Relaxed structures from a DFT study of these cases:
- a 2-atom Co cluster on chlorinated monoclinic HfO2(-111), with 2.3 terminal Cl and 6.9 bridging Cl per nm²
- a single Co adatom on chlorinated monoclinic HfO2(-111), with 2.3 terminal Cl and 6.9 bridging Cl per nm²
- a 3-atom Co cluster on chlorinated monoclinic HfO2(-111), with 2.3 terminal Cl and 6.9 bridging Cl per nm²

They can include metastable forms and reference structures, such as a clean host or a free molecule. Learned potentials proposed many of the starting structures, and made any amorphous part.

A clean slab (Cl24Hf36O60), relaxed in rev-vdW-DF2 with the first 42 atoms held:
120
Lattice="11.8704 0 0 -4.9449 11.0328 0 0 0 29.8" pbc="T T F"
Cl 4.512 2.11 2
Cl -1.093 5.788 2
Cl 5.172 9.465 2
Cl -0.351 2.509 2.469
Cl 5.914 6.186 2.469
Cl 0.309 9.864 2.469
Cl 7.945 3.608 2.684
Cl 2.34 7.285 2.684
Cl -3.266 10.963 2.684
Cl 7.888 0.627 2.99
Cl 2.283 4.305 2.99
Cl -3.322 7.983 2.99
O 10.39 0.469 4.191
Hf 9.594 2.335 4.177
O 4.785 4.146 4.191
Hf 3.989 6.013 4.177
O -0.82 7.824 4.191
Hf -1.616 9.69 4.177
Hf 3.752 2.41 4.281
Hf -1.853 6.087 4.281
Hf 4.413 9.765 4.281
O 4.139 0.48 4.473
O -1.466 4.158 4.473
O 4.8 7.835 4.473
Hf 6.124 0.074 4.667
Hf 0.519 3.752 4.667
Hf 6.784 7.429 4.667
O 1.78 2.051 4.76
O 8.045 5.728 4.76
O 2.44 9.406 4.76
Hf 0.452 0.42 4.874
Hf 6.717 4.098 4.874
Hf 1.112 7.776 4.874
O 5.896 2.092 5.122
O 0.291 5.77 5.122
O 6.556 9.447 5.122
O -0.585 2.196 5.509
O 5.681 5.873 5.509
O 0.076 9.551 5.509
O 8.383 2.891 5.671
O 2.778 6.569 5.671
O -2.828 10.246 5.671
O 3.758 2.93 6.407
O -1.847 6.608 6.407
O 4.418 10.285 6.407
O 6.627 0.191 6.765
O 1.021 3.869 6.765
O 7.287 7.547 6.765
O 0.226 0.287 7.002
O 6.491 3.965 7.002
O 0.886 7.643 7.002
Hf 5.434 2.032 7.306
Hf -0.171 5.71 7.306
Hf 6.094 9.387 7.306
O 4.183 0.407 7.457
O -1.422 4.085 7.457
O 4.843 7.762 7.457
Hf -0.272 2.318 7.643
Hf 5.993 5.996 7.643
Hf 0.388 9.673 7.643
Hf 8.52 3.471 7.689
Hf 2.915 7.148 7.689
Hf -2.69 10.826 7.689
O 9.672 1.688 7.86
O 4.067 5.365 7.86
O -1.538 9.043 7.86
Hf 8.429 0.055 8.014
Hf 2.824 3.733 8.014
Hf -2.781 7.411 8.014
O 1.748 1.817 8.326
O 8.013 5.495 8.326
O 2.408 9.172 8.326
O 7.232 1.905 8.553
O 1.627 5.583 8.553
O -3.978 9.261 8.553
O 4.489 2.819 8.927
O -1.116 6.497 8.927
O 5.149 10.175 8.927
O -0.135 2.91 9.678
O 6.13 6.588 9.678
O 0.525 10.265 9.678
O 8.848 3.59 9.788
O 3.243 7.267 9.788
O -2.362 10.945 9.788
O 2.364 3.673 10.2
O -3.242 7.35 10.2
O 3.024 11.028 10.2
Hf 1.536 1.675 10.455
Hf 7.801 5.353 10.455
Hf 2.196 9.031 10.455
O 0.197 0.054 10.562
Hf 7.725 2.022 10.619
O 6.463 3.732 10.562
Hf 2.119 5.7 10.619
O 0.857 7.409 10.562
Hf -3.486 9.377 10.619
O 9.714 1.62 10.866
O 4.108 5.297 10.866
O -1.497 8.975 10.866
Hf 4.489 3.361 11.062
Hf -1.116 7.039 11.062
Hf 5.149 10.717 11.062
O 3.441 1.624 11.209
Hf -1.353 3.443 11.198
O -2.164 5.302 11.209
Hf 4.912 7.121 11.198
O 4.101 8.979 11.209
Hf -0.693 10.799 11.198
Cl 5.988 1.461 12.335
Cl 0.383 5.138 12.335
Cl 6.648 8.816 12.335
Cl 0.326 2.165 12.667
Cl 6.591 5.842 12.667
Cl 0.986 9.52 12.667
Cl 8.584 3.234 12.879
Cl 2.979 6.912 12.879
Cl -2.626 10.589 12.879
Cl 3.831 3.67 13.375
Cl -1.774 7.348 13.375
Cl 4.491 11.025 13.375

A slab (Cl24CoHf36O60, net moment 1 μB), relaxed in rev-vdW-DF2 with the first 42 atoms held:
121
Lattice="11.8704 0 0 -4.9449 11.0328 0 0 0 29.8" pbc="T T F"
Cl 4.512 2.11 2
Cl -1.093 5.788 2
Cl 5.172 9.465 2
Cl -0.351 2.509 2.469
Cl 5.914 6.186 2.469
Cl 0.309 9.864 2.469
Cl 7.945 3.608 2.684
Cl 2.34 7.286 2.684
Cl -3.266 10.963 2.684
Cl 7.888 0.628 2.99
Cl 2.283 4.305 2.99
Cl -3.322 7.983 2.99
O 10.39 0.468 4.191
Hf 9.594 2.335 4.177
O 4.785 4.146 4.191
Hf 3.989 6.013 4.177
O -0.82 7.824 4.191
Hf -1.616 9.69 4.177
Hf 3.752 2.41 4.281
Hf -1.853 6.087 4.281
Hf 4.412 9.765 4.281
O 4.139 0.48 4.472
O -1.466 4.158 4.472
O 4.8 7.835 4.472
Hf 6.124 0.074 4.666
Hf 0.519 3.752 4.666
Hf 6.784 7.429 4.666
O 1.78 2.051 4.76
O 8.045 5.728 4.76
O 2.44 9.406 4.76
Hf 0.452 0.42 4.874
Hf 6.717 4.098 4.874
Hf 1.112 7.776 4.874
O 5.896 2.092 5.122
O 0.29 5.77 5.122
O 6.556 9.447 5.122
O -0.585 2.196 5.509
O 5.681 5.874 5.509
O 0.076 9.551 5.509
O 8.383 2.891 5.671
O 2.778 6.569 5.671
O -2.828 10.246 5.671
O 3.761 2.921 6.409
O -1.836 6.61 6.406
O 4.408 10.297 6.393
O 7.285 7.534 6.746
O 6.611 0.197 6.772
O 1.032 3.871 6.766
O 0.227 0.294 7.001
O 6.493 3.958 7
O 0.885 7.647 7.004
Hf 5.434 2.027 7.305
Hf -0.156 5.71 7.294
Hf 6.084 9.386 7.296
O -1.411 4.09 7.449
O 4.844 7.762 7.45
O 4.181 0.4 7.505
Hf -0.266 2.316 7.64
Hf 5.996 5.983 7.626
Hf 8.531 3.47 7.68
Hf 2.912 7.162 7.684
Hf 0.382 9.678 7.684
Hf -2.698 10.807 7.719
O 4.06 5.371 7.84
O 9.678 1.693 7.861
O -1.54 9.029 7.895
Hf 8.425 0.06 8.005
Hf 2.834 3.743 8.013
Hf -2.809 7.42 7.99
O 1.766 1.805 8.325
O 8.046 5.485 8.296
O 2.397 9.191 8.327
O -4.003 9.253 8.5
O 7.235 1.914 8.558
O 1.635 5.596 8.554
O 4.502 2.828 8.929
O -1.096 6.509 8.93
O 5.126 10.184 8.904
O 6.158 6.529 9.62
O -0.129 2.929 9.669
O 8.872 3.601 9.784
O 3.252 7.303 9.781
O 0.464 10.17 9.768
O -2.394 10.866 9.861
O 2.381 3.686 10.198
O -3.203 7.355 10.151
O 3.026 11.024 10.198
Hf 1.54 1.68 10.428
Hf 7.813 5.357 10.42
O 0.178 0.109 10.541
Hf 2.196 9.047 10.479
Hf 7.745 2.029 10.613
O 6.484 3.764 10.602
Hf 2.163 5.709 10.624
O 0.856 7.404 10.569
Hf -3.661 9.36 10.637
O 4.161 5.306 10.819
O 9.724 1.621 10.874
Hf 4.498 3.36 11.049
Hf -1.114 7.014 10.964
Hf 5.154 10.691 11.042
Hf 4.951 7.168 11.127
O 3.404 1.618 11.232
Hf -1.338 3.43 11.204
O -2.148 5.311 11.226
O -1.621 8.954 11.222
O 4.12 8.979 11.298
Hf -0.737 10.794 11.357
Cl 6.026 1.454 12.291
Cl 0.398 5.131 12.31
Cl 6.714 6.172 12.617
Cl 0.403 2.147 12.666
Cl 1.116 9.498 12.701
Cl 8.584 3.265 12.881
Cl 3.026 6.861 12.853
Cl 7.328 9.345 12.939
Co -2.268 9.309 13.097
Cl 3.979 3.723 13.374
Cl 4.55 11.022 13.37
Cl -1.707 7.15 13.55
Cl 3.445 0.189 13.826

A slab (Cl24Co2Hf36O60, net moment 2 μB), relaxed in r2SCAN+rVV10 with the first 42 atoms held:
122
Lattice="11.8704 0 0 -4.9449 11.0328 0 0 0 29.8" pbc="T T F"
Cl 4.512 2.11 2
Cl -1.093 5.788 2
Cl 5.172 9.465 2
Cl -0.351 2.509 2.469
Cl 5.914 6.186 2.469
Cl 0.309 9.864 2.469
Cl 7.945 3.608 2.684
Cl 2.34 7.286 2.684
Cl -3.266 10.963 2.684
Cl 7.888 0.628 2.99
Cl 2.283 4.305 2.99
Cl -3.322 7.983 2.99
O 10.39 0.468 4.191
Hf 9.594 2.335 4.177
O 4.785 4.146 4.191
Hf 3.989 6.013 4.177
O -0.82 7.824 4.191
Hf -1.616 9.69 4.177
Hf 3.752 2.41 4.281
Hf -1.853 6.087 4.281
Hf 4.412 9.765 4.281
O 4.139 0.48 4.472
O -1.466 4.158 4.472
O 4.8 7.835 4.472
Hf 6.124 0.074 4.666
Hf 0.519 3.752 4.666
Hf 6.784 7.429 4.666
O 1.78 2.051 4.76
O 8.045 5.728 4.76
O 2.44 9.406 4.76
Hf 0.452 0.42 4.874
Hf 6.717 4.098 4.874
Hf 1.112 7.776 4.874
O 5.896 2.092 5.122
O 0.29 5.77 5.122
O 6.556 9.447 5.122
O -0.585 2.196 5.509
O 5.681 5.874 5.509
O 0.076 9.551 5.509
O 8.383 2.891 5.671
O 2.778 6.569 5.671
O -2.828 10.246 5.671
O 3.768 2.926 6.397
O -1.844 6.609 6.396
O 4.425 10.29 6.379
O 6.63 0.198 6.747
O 1.017 3.876 6.745
O 7.282 7.535 6.742
O 0.22 0.296 6.981
O 6.496 3.969 6.988
O 0.889 7.636 6.987
Hf 5.44 2.022 7.282
Hf -0.168 5.714 7.277
Hf 6.104 9.389 7.282
O 4.202 0.405 7.445
O -1.416 4.093 7.442
O 4.855 7.757 7.446
Hf -0.279 2.316 7.617
Hf 5.989 5.993 7.625
Hf 0.396 9.664 7.628
Hf 8.526 3.487 7.666
Hf 2.927 7.151 7.668
Hf -2.685 10.835 7.668
O 9.667 1.702 7.838
O 4.071 5.355 7.852
O -1.529 9.038 7.851
Hf 8.431 0.059 7.972
Hf 2.804 3.734 7.979
Hf -2.803 7.445 7.978
O 1.748 1.827 8.27
O 8.015 5.512 8.303
O 2.448 9.163 8.264
O 7.236 1.925 8.518
O 1.627 5.587 8.519
O -3.969 9.274 8.464
O 4.481 2.804 8.915
O -1.111 6.512 8.902
O 5.145 10.192 8.877
O -0.136 2.929 9.645
O 0.552 10.162 9.62
O 6.139 6.598 9.659
O -2.343 10.945 9.725
O 8.855 3.618 9.76
O 3.242 7.245 9.76
O 7.971 0.015 10.139
O 2.374 3.689 10.137
O -3.205 7.396 10.148
Hf 1.499 1.672 10.406
Hf 7.806 5.385 10.412
Hf 2.191 9.031 10.396
O 0.166 0.071 10.472
O 6.474 3.767 10.487
O 0.863 7.393 10.529
Hf 7.735 2.039 10.565
Hf 2.135 5.696 10.582
Hf -3.485 9.452 10.619
O 9.714 1.639 10.815
Hf 4.499 3.377 10.949
O 4.121 5.297 10.879
Hf -1.109 7.028 10.934
O -1.474 8.984 10.99
Hf 5.131 10.728 10.986
Hf -1.368 3.457 11.144
O 4.115 8.984 11.112
O 3.401 1.659 11.187
O -2.17 5.33 11.192
Hf 4.912 7.141 11.16
Hf -0.681 10.844 11.165
Cl 5.972 1.537 12.255
Cl 0.364 5.132 12.272
Cl 6.628 8.87 12.298
Cl 6.59 5.865 12.625
Cl 1.129 9.587 12.59
Cl 0.299 2.122 12.652
Co 2.518 0.927 12.822
Cl 8.584 3.254 12.823
Cl 2.992 6.911 12.838
Co -2.115 9.605 12.777
Cl 9.359 0.01 13.279
Cl 3.598 3.514 13.3
Cl -1.773 7.381 13.397
Cl -2.9 10.667 14.528

A slab (Cl24Co2Hf36O60, net moment 2 μB), relaxed in PBEsol with the first 42 atoms held:
122
Lattice="11.8704 0 0 -4.9449 11.0328 0 0 0 29.8" pbc="T T F"
Cl 4.512 2.11 2
Cl -1.093 5.788 2
Cl 5.172 9.465 2
Cl -0.351 2.509 2.469
Cl 5.914 6.186 2.469
Cl 0.309 9.864 2.469
Cl 7.945 3.608 2.684
Cl 2.34 7.286 2.684
Cl -3.266 10.963 2.684
Cl 7.888 0.628 2.99
Cl 2.283 4.305 2.99
Cl -3.322 7.983 2.99
O 10.39 0.468 4.191
Hf 9.594 2.335 4.177
O 4.785 4.146 4.191
Hf 3.989 6.013 4.177
O -0.82 7.824 4.191
Hf -1.616 9.69 4.177
Hf 3.752 2.41 4.281
Hf -1.853 6.087 4.281
Hf 4.412 9.765 4.281
O 4.139 0.48 4.472
O -1.466 4.158 4.472
O 4.8 7.835 4.472
Hf 6.124 0.074 4.666
Hf 0.519 3.752 4.666
Hf 6.784 7.429 4.666
O 1.78 2.051 4.76
O 8.045 5.728 4.76
O 2.44 9.406 4.76
Hf 0.452 0.42 4.874
Hf 6.717 4.098 4.874
Hf 1.112 7.776 4.874
O 5.896 2.092 5.122
O 0.29 5.77 5.122
O 6.556 9.447 5.122
O -0.585 2.196 5.509
O 5.681 5.874 5.509
O 0.076 9.551 5.509
O 8.383 2.891 5.671
O 2.778 6.569 5.671
O -2.828 10.246 5.671
O 3.766 2.921 6.398
O -1.845 6.604 6.398
O 4.423 10.284 6.382
O 6.627 0.196 6.749
O 1.014 3.874 6.747
O 7.279 7.534 6.744
O 0.22 0.293 6.979
O 6.495 3.967 6.986
O 0.888 7.634 6.985
Hf 5.435 2.016 7.279
Hf -0.171 5.707 7.273
Hf 6.098 9.385 7.279
O 4.199 0.4 7.446
O -1.419 4.089 7.445
O 4.852 7.753 7.449
Hf -0.278 2.317 7.617
Hf 5.99 5.993 7.626
Hf 0.397 9.664 7.627
Hf 8.52 3.479 7.667
Hf 2.921 7.143 7.667
Hf -2.69 10.828 7.67
O 9.665 1.699 7.837
O 4.07 5.352 7.85
O -1.531 9.036 7.848
Hf 8.431 0.058 7.979
Hf 2.806 3.731 7.983
Hf -2.803 7.443 7.982
O 1.744 1.822 8.271
O 8.011 5.507 8.304
O 2.444 9.158 8.265
O 7.235 1.923 8.516
O 1.628 5.585 8.517
O -3.969 9.27 8.468
O 4.474 2.795 8.914
O -1.113 6.505 8.902
O 5.144 10.186 8.879
O -0.147 2.918 9.643
O 0.547 10.158 9.617
O 6.133 6.586 9.658
O -2.345 10.942 9.728
O 8.853 3.617 9.762
O 3.244 7.244 9.759
O 7.969 0.008 10.141
O 2.371 3.684 10.138
O -3.206 7.389 10.147
Hf 1.487 1.667 10.407
Hf 7.797 5.374 10.412
Hf 2.184 9.022 10.393
O 0.164 0.06 10.489
O 6.468 3.759 10.5
O 0.86 7.386 10.534
Hf 7.73 2.035 10.567
Hf 2.136 5.692 10.582
Hf -3.485 9.447 10.616
O 9.71 1.633 10.82
O 4.121 5.293 10.88
Hf -1.116 7.017 10.929
Hf 4.488 3.368 10.951
O -1.472 8.979 10.987
Hf 5.123 10.72 10.991
Hf -1.371 3.451 11.147
O 4.097 8.981 11.135
O 3.38 1.65 11.211
O -2.185 5.325 11.218
Hf 4.908 7.138 11.158
Hf -0.676 10.837 11.168
Cl 5.96 1.532 12.246
Cl 0.352 5.134 12.257
Cl 6.616 8.858 12.279
Cl 0.31 2.141 12.639
Cl 6.589 5.874 12.616
Cl 1.125 9.599 12.582
Co 2.527 0.856 12.772
Cl 8.559 3.231 12.805
Cl 2.97 6.898 12.818
Co -2.112 9.567 12.762
Cl 9.403 0.017 13.284
Cl 3.631 3.526 13.287
Cl -1.738 7.393 13.397
Cl -2.883 10.654 14.452

A slab (Cl24Co2Hf36O60, net moment 2 μB), relaxed in rev-vdW-DF2 with the first 42 atoms held:
122
Lattice="11.8704 0 0 -4.9449 11.0328 0 0 0 29.8" pbc="T T F"
Cl 4.512 2.11 2
Cl -1.093 5.788 2
Cl 5.172 9.465 2
Cl -0.351 2.509 2.469
Cl 5.914 6.186 2.469
Cl 0.309 9.864 2.469
Cl 7.945 3.608 2.684
Cl 2.34 7.286 2.684
Cl -3.266 10.963 2.684
Cl 7.888 0.628 2.99
Cl 2.283 4.305 2.99
Cl -3.322 7.983 2.99
O 10.39 0.468 4.191
Hf 9.594 2.335 4.177
O 4.785 4.146 4.191
Hf 3.989 6.013 4.177
O -0.82 7.824 4.191
Hf -1.616 9.69 4.177
Hf 3.752 2.41 4.281
Hf -1.853 6.087 4.281
Hf 4.412 9.765 4.281
O 4.139 0.48 4.472
O -1.466 4.158 4.472
O 4.8 7.835 4.472
Hf 6.124 0.074 4.666
Hf 0.519 3.752 4.666
Hf 6.784 7.429 4.666
O 1.78 2.051 4.76
O 8.045 5.728 4.76
O 2.44 9.406 4.76
Hf 0.452 0.42 4.874
Hf 6.717 4.098 4.874
Hf 1.112 7.776 4.874
O 5.896 2.092 5.122
O 0.29 5.77 5.122
O 6.556 9.447 5.122
O -0.585 2.196 5.509
O 5.681 5.874 5.509
O 0.076 9.551 5.509
O 8.383 2.891 5.671
O 2.778 6.569 5.671
O -2.828 10.246 5.671
O 3.764 2.931 6.417
O -1.846 6.615 6.414
O 4.421 10.296 6.398
O 6.631 0.201 6.763
O 1.021 3.876 6.762
O 7.285 7.538 6.758
O 0.218 0.294 6.997
O 6.49 3.967 7.005
O 0.885 7.634 7.004
Hf 5.435 2.021 7.306
Hf -0.169 5.712 7.297
Hf 6.098 9.391 7.305
O 4.191 0.402 7.449
O -1.424 4.092 7.453
O 4.846 7.756 7.453
Hf -0.277 2.318 7.639
Hf 5.99 5.995 7.645
Hf 0.396 9.668 7.65
Hf 8.518 3.48 7.688
Hf 2.919 7.143 7.689
Hf -2.692 10.828 7.693
O 9.667 1.698 7.868
O 4.071 5.349 7.881
O -1.53 9.034 7.879
Hf 8.429 0.056 8.006
Hf 2.807 3.724 8.014
Hf -2.806 7.439 8.008
O 1.743 1.82 8.307
O 8.011 5.508 8.331
O 2.441 9.162 8.294
O -3.975 9.271 8.505
O 7.229 1.922 8.554
O 1.623 5.58 8.557
O -1.114 6.491 8.944
O 5.14 10.174 8.92
O 4.471 2.774 8.962
O -0.147 2.93 9.679
O 6.133 6.605 9.689
O 0.538 10.175 9.654
O 8.853 3.62 9.797
O 3.244 7.252 9.792
O -2.335 10.952 9.772
O 7.961 0.009 10.192
O 2.37 3.678 10.197
O -3.209 7.391 10.195
Hf 2.181 9.03 10.433
O 0.158 0.064 10.529
Hf 1.49 1.669 10.455
O 6.461 3.761 10.548
Hf 7.794 5.381 10.454
Hf 7.722 2.038 10.614
Hf 2.133 5.694 10.627
O 0.857 7.389 10.578
Hf -3.487 9.449 10.667
O 9.707 1.634 10.867
O 4.126 5.297 10.91
Hf 4.483 3.368 11.026
Hf -1.117 7.014 10.986
O -1.467 8.978 11.037
Hf 5.12 10.721 11.057
Hf -1.368 3.454 11.203
Hf 4.915 7.141 11.214
O 4.093 8.982 11.194
Hf -0.671 10.838 11.242
O 3.366 1.651 11.319
O -2.19 5.323 11.274
Cl 5.976 1.526 12.333
Cl 0.372 5.122 12.332
Cl 6.626 8.863 12.36
Cl 0.299 2.125 12.714
Cl 6.603 5.868 12.681
Cl 1.135 9.58 12.656
Co -2.119 9.53 12.836
Co 2.493 0.809 12.862
Cl 8.579 3.232 12.89
Cl 2.991 6.894 12.897
Cl 9.397 0.008 13.366
Cl 3.698 3.595 13.381
Cl -1.718 7.348 13.482
Cl -2.933 10.593 14.561

A slab (Cl24Co3Hf36O60, net moment 5 μB), relaxed in r2SCAN+rVV10 with the first 42 atoms held:
123
Lattice="11.8704 0 0 -4.9449 11.0328 0 0 0 29.8" pbc="T T F"
Cl 4.512 2.11 2
Cl -1.093 5.788 2
Cl 5.172 9.465 2
Cl -0.351 2.509 2.469
Cl 5.914 6.186 2.469
Cl 0.309 9.864 2.469
Cl 7.945 3.608 2.684
Cl 2.34 7.286 2.684
Cl -3.266 10.963 2.684
Cl 7.888 0.628 2.99
Cl 2.283 4.305 2.99
Cl -3.322 7.983 2.99
O 10.39 0.468 4.191
Hf 9.594 2.335 4.177
O 4.785 4.146 4.191
Hf 3.989 6.013 4.177
O -0.82 7.824 4.191
Hf -1.616 9.69 4.177
Hf 3.752 2.41 4.281
Hf -1.853 6.087 4.281
Hf 4.412 9.765 4.281
O 4.139 0.48 4.472
O -1.466 4.158 4.472
O 4.8 7.835 4.472
Hf 6.124 0.074 4.666
Hf 0.519 3.752 4.666
Hf 6.784 7.429 4.666
O 1.78 2.051 4.76
O 8.045 5.728 4.76
O 2.44 9.406 4.76
Hf 0.452 0.42 4.874
Hf 6.717 4.098 4.874
Hf 1.112 7.776 4.874
O 5.896 2.092 5.122
O 0.29 5.77 5.122
O 6.556 9.447 5.122
O -0.585 2.196 5.509
O 5.681 5.874 5.509
O 0.076 9.551 5.509
O 8.383 2.891 5.671
O 2.778 6.569 5.671
O -2.828 10.246 5.671
O 3.759 2.915 6.39
O -1.836 6.615 6.379
O 4.421 10.279 6.392
O 6.62 0.197 6.745
O 1.018 3.855 6.742
O 7.286 7.551 6.746
O 0.23 0.289 6.982
O 6.493 3.956 6.992
O 0.881 7.651 6.987
Hf 5.443 2.029 7.263
Hf -0.149 5.704 7.278
Hf 6.096 9.382 7.274
O -1.407 4.082 7.446
O 4.194 0.405 7.452
O 4.86 7.768 7.473
Hf -0.282 2.309 7.626
Hf 5.991 5.994 7.649
Hf 0.39 9.667 7.633
Hf 8.533 3.473 7.666
Hf 2.915 7.156 7.683
Hf -2.68 10.836 7.662
O 9.668 1.686 7.842
O 4.066 5.359 7.795
O -1.539 9.047 7.858
Hf 8.408 0.053 7.982
Hf 2.802 3.766 7.969
Hf -2.787 7.409 7.955
O 1.745 1.82 8.295
O 8.064 5.485 8.262
O 2.415 9.189 8.286
O 7.236 1.905 8.523
O 1.629 5.593 8.472
O -3.969 9.273 8.508
O 4.487 2.806 8.883
O -1.117 6.499 8.88
O 5.163 10.225 8.884
O 6.186 6.506 9.632
O -0.151 2.888 9.667
O 3.198 7.271 9.746
O 0.509 10.235 9.678
O 8.865 3.577 9.771
O -2.343 10.969 9.765
O 2.362 3.668 10.121
O -3.225 7.364 10.143
O 3.014 11.03 10.157
Hf 1.537 1.706 10.405
Hf 7.792 5.36 10.389
O 0.224 0.061 10.455
O 6.492 3.718 10.499
Hf 2.191 9.021 10.462
Hf 7.732 2.013 10.577
O 4.177 5.252 10.629
Hf 2.172 5.709 10.638
O 0.805 7.382 10.564
Hf -3.482 9.388 10.553
O 9.702 1.595 10.877
Hf 4.509 3.359 10.874
Hf -1.161 7.035 10.937
O -1.515 8.982 10.9
Hf 5.2 10.717 10.921
O 4.185 8.989 11.034
O 3.404 1.671 11.239
Hf -1.377 3.437 11.172
O -2.168 5.308 11.22
Hf 4.862 7.085 11.231
Hf -0.733 10.836 11.151
Cl 5.931 1.557 12.279
Cl 0.46 4.946 12.303
Cl 6.676 8.867 12.268
Cl 0.231 2.022 12.627
Cl 6.721 5.862 12.606
Co 1.053 7.332 12.693
Cl 0.956 9.702 12.716
Cl 8.608 3.171 12.873
Co 3.305 8.548 12.883
Cl -2.611 10.582 12.863
Co 3.286 6.252 13.099
Cl 3.756 3.992 13.29
Cl 4.241 10.758 13.318
Cl -1.249 7.329 13.422
Cl 2.363 7.442 14.858

A slab (Cl24Co3Hf36O60, net moment 3 μB), relaxed in PBEsol with the first 42 atoms held:
123
Lattice="11.8704 0 0 -4.9449 11.0328 0 0 0 29.8" pbc="T T F"
Cl 4.512 2.11 2
Cl -1.093 5.788 2
Cl 5.172 9.465 2
Cl -0.351 2.509 2.469
Cl 5.914 6.186 2.469
Cl 0.309 9.864 2.469
Cl 7.945 3.608 2.684
Cl 2.34 7.286 2.684
Cl -3.266 10.963 2.684
Cl 7.888 0.628 2.99
Cl 2.283 4.305 2.99
Cl -3.322 7.983 2.99
O 10.39 0.468 4.191
Hf 9.594 2.335 4.177
O 4.785 4.146 4.191
Hf 3.989 6.013 4.177
O -0.82 7.824 4.191
Hf -1.616 9.69 4.177
Hf 3.752 2.41 4.281
Hf -1.853 6.087 4.281
Hf 4.412 9.765 4.281
O 4.139 0.48 4.472
O -1.466 4.158 4.472
O 4.8 7.835 4.472
Hf 6.124 0.074 4.666
Hf 0.519 3.752 4.666
Hf 6.784 7.429 4.666
O 1.78 2.051 4.76
O 8.045 5.728 4.76
O 2.44 9.406 4.76
Hf 0.452 0.42 4.874
Hf 6.717 4.098 4.874
Hf 1.112 7.776 4.874
O 5.896 2.092 5.122
O 0.29 5.77 5.122
O 6.556 9.447 5.122
O -0.585 2.196 5.509
O 5.681 5.874 5.509
O 0.076 9.551 5.509
O 8.383 2.891 5.671
O 2.778 6.569 5.671
O -2.828 10.246 5.671
O 3.753 2.909 6.388
O -1.834 6.606 6.391
O 4.42 10.273 6.397
O 6.616 0.195 6.744
O 1.014 3.851 6.744
O 7.286 7.547 6.747
O 0.225 0.281 6.981
O 6.494 3.953 6.988
O 0.88 7.65 6.985
Hf 5.435 2.021 7.246
Hf -0.146 5.697 7.283
Hf 6.094 9.369 7.27
O 4.19 0.396 7.451
O -1.409 4.076 7.453
O 4.856 7.763 7.476
Hf -0.281 2.305 7.626
Hf 5.99 5.995 7.64
Hf 0.389 9.666 7.634
Hf 8.528 3.463 7.662
Hf 2.902 7.145 7.691
Hf -2.689 10.829 7.662
O 9.665 1.677 7.841
O 4.065 5.357 7.756
O -1.54 9.042 7.862
Hf 8.401 0.046 7.983
Hf 2.795 3.776 7.974
Hf -2.78 7.403 7.969
O 1.738 1.81 8.294
O 8.061 5.478 8.265
O 2.402 9.191 8.291
O 7.234 1.899 8.516
O 1.637 5.594 8.464
O -3.969 9.266 8.506
O 4.473 2.785 8.867
O -1.1 6.496 8.902
O 5.149 10.198 8.895
O 6.2 6.533 9.621
O -0.17 2.857 9.662
O 0.492 10.227 9.684
O 8.868 3.576 9.768
O 3.187 7.284 9.758
O -2.346 10.963 9.768
O 2.345 3.654 10.114
O -3.21 7.355 10.145
O 3.01 11.03 10.16
Hf 1.523 1.698 10.405
Hf 7.785 5.356 10.38
O 0.217 0.043 10.458
O 6.494 3.716 10.474
O 4.204 5.223 10.471
Hf 2.173 9.039 10.476
Hf 7.727 2.014 10.573
O 0.831 7.381 10.629
Hf -3.477 9.375 10.554
Hf 2.201 5.696 10.7
Hf 4.501 3.346 10.825
O 9.691 1.582 10.896
O -1.512 8.963 10.938
Hf 5.199 10.71 10.908
Hf -1.144 7.01 10.967
O 4.159 8.977 11.088
Hf -1.394 3.435 11.16
Hf 4.842 7.035 11.189
Hf -0.751 10.839 11.155
O 3.38 1.675 11.271
O -2.22 5.316 11.267
Cl 0.36 4.928 12.214
Cl 6.664 8.825 12.237
Cl 5.9 1.617 12.275
Cl 0.219 2.025 12.616
Cl 6.64 5.829 12.594
Co 1.206 7.551 12.666
Cl 0.93 9.807 12.717
Co 3.435 8.661 12.838
Cl -2.664 10.567 12.837
Cl 8.576 3.155 12.854
Co 3.198 6.347 12.923
Cl 3.59 4.205 13.14
Cl 4.301 10.757 13.333
Cl -1.036 7.348 13.453
Cl 2.566 7.733 14.596
